Relaxed crystal structures

Mn2CoPd4 (P2/m), relaxed in r2SCAN:
{"group": "P2/m", "cell": {"a": 8.795, "b": 3.687, "c": 12.526, "beta": 98.36}, "sites": [["Mn", "1a", 0, 0, 0], ["Mn", "1c", 0, 0, 0.5], ["Mn", "2m", 0.2906, 0, 0.9262], ["Mn", "2m", 0.1441, 0, 0.2208], ["Mn", "2m", 0.5732, 0, 0.359], ["Co", "2m", 0.273, 0, 0.4261], ["Co", "2n", 0.0749, 0.5, 0.3603], ["Pd", "2m", 0.4277, 0, 0.1474], ["Pd", "2m", 0.1294, 0, 0.7066], ["Pd", "2n", 0.2106, 0.5, 0.0712], ["Pd", "2n", 0.6469, 0.5, 0.2189], ["Pd", "2n", 0.0689, 0.5, 0.8568], ["Pd", "2n", 0.3513, 0.5, 0.2929], ["Pd", "2n", 0.789, 0.5, 0.4364], ["Pd", "1e", 0.5, 0.5, 0], ["Pd", "1h", 0.5, 0.5, 0.5]]}

Mn2CoPt4 (P2/m), relaxed in r2SCAN:
{"group": "P2/m", "cell": {"a": 8.707, "b": 3.796, "c": 12.342, "beta": 98.27}, "sites": [["Mn", "1a", 0, 0, 0], ["Mn", "1c", 0, 0, 0.5], ["Mn", "2m", 0.2865, 0, 0.9258], ["Mn", "2m", 0.1447, 0, 0.2203], ["Mn", "2m", 0.5743, 0, 0.3595], ["Co", "2m", 0.2788, 0, 0.4277], ["Co", "2n", 0.0734, 0.5, 0.3602], ["Pt", "2m", 0.4286, 0, 0.1461], ["Pt", "2m", 0.1305, 0, 0.7068], ["Pt", "2n", 0.2099, 0.5, 0.0711], ["Pt", "2n", 0.6464, 0.5, 0.218], ["Pt", "2n", 0.0675, 0.5, 0.8554], ["Pt", "2n", 0.3496, 0.5, 0.2918], ["Pt", "2n", 0.7918, 0.5, 0.4376], ["Pt", "1e", 0.5, 0.5, 0], ["Pt", "1h", 0.5, 0.5, 0.5]]}

Mn2CoPt4 (P2/m), relaxed in r2SCAN:
{"group": "P2/m", "cell": {"a": 8.769, "b": 3.752, "c": 12.422, "beta": 98.07}, "sites": [["Mn", "1a", 0, 0, 0], ["Mn", "1c", 0, 0, 0.5], ["Mn", "2m", 0.2881, 0, 0.9278], ["Mn", "2m", 0.1433, 0, 0.2161], ["Mn", "2m", 0.5708, 0, 0.3573], ["Co", "2m", 0.2855, 0, 0.4294], ["Co", "2m", 0.4242, 0, 0.1425], ["Pt", "2n", 0.0774, 0.5, 0.3584], ["Pt", "2m", 0.1444, 0, 0.7144], ["Pt", "2n", 0.2168, 0.5, 0.0722], ["Pt", "2n", 0.6339, 0.5, 0.2119], ["Pt", "2n", 0.0708, 0.5, 0.8597], ["Pt", "2n", 0.357, 0.5, 0.2863], ["Pt", "2n", 0.782, 0.5, 0.4319], ["Pt", "1e", 0.5, 0.5, 0], ["Pt", "1h", 0.5, 0.5, 0.5]]}

Mn2Ni4Zn (P2/m), relaxed in r2SCAN:
{"group": "P2/m", "cell": {"a": 8.049, "b": 3.583, "c": 11.465, "beta": 98.51}, "sites": [["Mn", "1a", 0, 0, 0], ["Mn", "1c", 0, 0, 0.5], ["Mn", "2m", 0.2903, 0, 0.9285], ["Mn", "2m", 0.1494, 0, 0.2074], ["Mn", "2m", 0.577, 0, 0.348], ["Zn", "2m", 0.2959, 0, 0.4299], ["Zn", "2n", 0.0677, 0.5, 0.3517], ["Ni", "2m", 0.4302, 0, 0.1405], ["Ni", "2m", 0.1409, 0, 0.7172], ["Ni", "2n", 0.2175, 0.5, 0.0707], ["Ni", "2n", 0.647, 0.5, 0.2122], ["Ni", "2n", 0.0714, 0.5, 0.8583], ["Ni", "2n", 0.3605, 0.5, 0.2816], ["Ni", "2n", 0.7875, 0.5, 0.4272], ["Ni", "1e", 0.5, 0.5, 0], ["Ni", "1h", 0.5, 0.5, 0.5]]}
